Relaxed structures: P63/mmc Cd(0001) on P63/mmc Hf2S(0001)

9 cells of Cd(0001) on 7 of Hf2S(0001), with [2-1-10] along [5-4-10]; the film is strained by −0.4% and −0.4% in the plane and +1.1% along its normal. The learned potential PET-MAD placed the film on the substrate, for up to three pairs of terminations. DFT then relaxed up to 6 Å on each side of the interface, with the rest of the substrate held and the rest of the film rigid, and the same atoms of each slab alone.

The interface (Cd45Hf28S14), relaxed in r2SCAN+rVV10:
87
Lattice="-1.6829 8.7445 0 -6.7315 -5.8296 0 0 0 38.4" pbc="T T F"
S -5.051 -2.919 7.505
S -6.734 -0.004 7.505
S -3.368 -0.004 7.505
S -5.051 2.911 7.505
S -1.685 2.911 7.505
S -3.368 5.826 7.505
S -1.685 8.741 7.505
Hf -6.731 -3.889 9.04
Hf -5.048 -0.974 9.04
Hf -1.682 -0.974 9.04
Hf -6.731 1.94 9.04
Hf -3.365 1.94 9.04
Hf -5.048 4.855 9.04
Hf -1.682 4.855 9.04
Hf -6.732 -1.944 11.449
Hf -3.366 -1.944 11.449
Hf -5.049 0.971 11.449
Hf -1.683 0.971 11.449
Hf -6.732 3.886 11.449
Hf -3.366 3.886 11.449
Hf -1.683 6.801 11.449
S -5.048 -2.937 13.199
S -6.73 0.007 13.221
S -3.379 0.007 13.195
S -8.404 2.906 13.223
S -5.056 2.913 13.218
S -1.679 2.912 13.196
S -3.344 5.838 13.198
Hf -6.717 -1.966 14.947
Hf -3.366 -1.946 14.913
Hf -1.71 0.961 14.941
Hf -3.353 3.907 14.942
Hf -5.071 0.986 14.999
Hf -6.734 3.864 15.01
Hf -1.664 6.808 15.017
Hf -6.829 -3.903 17.294
Hf -4.982 -1.004 17.273
Hf -1.769 -0.993 17.292
Hf -3.329 2.016 17.278
Hf -1.622 4.78 17.303
Hf -5.012 4.934 17.281
Hf -6.72 1.962 17.518
Cd -5.36 -3.97 19.838
Cd -3.398 -1.988 19.798
Cd -6.412 -0.979 19.846
Cd -4.001 0.72 19.824
Cd -1.678 2.865 19.812
Cd -4.417 3.577 19.842
Cd -0.922 0.131 19.89
Cd -2.412 5.964 19.862
Cd -6.724 1.845 20.499
Cd -6.706 -2.659 22.506
Cd -4.49 -0.707 22.49
Cd -2.24 1.251 22.484
Cd -2.769 4.176 22.49
Cd -5.565 5.127 22.481
Cd -3.339 7.101 22.528
Cd -7.296 0.215 22.829
Cd -4.968 2.231 22.796
Cd -7.859 3.237 22.811
Cd -5.587 -3.947 25.348
Cd -3.344 -2.004 25.348
Cd -6.148 -1.033 25.348
Cd -1.1 -0.061 25.348
Cd -3.905 0.911 25.348
Cd -6.709 1.882 25.348
Cd -1.661 2.854 25.348
Cd -4.466 3.825 25.348
Cd -2.222 5.769 25.348
Cd -6.714 -2.65 28.096
Cd -4.47 -0.707 28.096
Cd -7.275 0.265 28.096
Cd -2.226 1.237 28.096
Cd -5.031 2.208 28.096
Cd -7.836 3.18 28.096
Cd -2.787 4.151 28.096
Cd -5.592 5.123 28.096
Cd -3.348 7.066 28.096
Cd -5.591 -3.942 30.93
Cd -3.347 -1.999 30.93
Cd -6.152 -1.027 30.93
Cd -1.104 -0.056 30.93
Cd -3.908 0.916 30.93
Cd -6.713 1.887 30.93
Cd -1.665 2.859 30.93
Cd -4.469 3.831 30.93
Cd -2.226 5.774 30.93

The strained slab of P63/mmc Cd(0001) alone (Cd45), relaxed in r2SCAN+rVV10:
45
Lattice="-1.6829 8.7445 0 -6.7315 -5.8296 0 0 0 25.6" pbc="T T F"
Cd -5.58 -3.958 7.344
Cd -3.336 -2.015 7.344
Cd -6.141 -1.044 7.344
Cd -1.092 -0.072 7.344
Cd -3.897 0.9 7.344
Cd -6.702 1.871 7.344
Cd -1.653 2.843 7.344
Cd -4.458 3.814 7.344
Cd -2.214 5.758 7.344
Cd -6.703 -2.669 10.085
Cd -4.459 -0.726 10.085
Cd -7.264 0.246 10.085
Cd -2.216 1.217 10.085
Cd -5.02 2.189 10.085
Cd -7.825 3.161 10.085
Cd -2.776 4.132 10.085
Cd -5.581 5.104 10.085
Cd -3.337 7.047 10.085
Cd -5.578 -3.964 12.794
Cd -3.334 -2.021 12.794
Cd -6.139 -1.049 12.794
Cd -1.09 -0.077 12.794
Cd -3.895 0.894 12.794
Cd -6.7 1.866 12.794
Cd -1.651 2.837 12.794
Cd -4.456 3.809 12.794
Cd -2.212 5.752 12.794
Cd -6.704 -2.666 15.543
Cd -4.46 -0.723 15.543
Cd -7.265 0.249 15.543
Cd -2.216 1.22 15.543
Cd -5.021 2.192 15.543
Cd -7.826 3.163 15.543
Cd -2.777 4.135 15.543
Cd -5.582 5.107 15.543
Cd -3.338 7.05 15.543
Cd -5.582 -3.958 18.376
Cd -3.338 -2.015 18.376
Cd -6.143 -1.044 18.376
Cd -1.094 -0.072 18.376
Cd -3.899 0.9 18.376
Cd -6.704 1.871 18.376
Cd -1.655 2.843 18.376
Cd -4.46 3.814 18.376
Cd -2.216 5.758 18.376
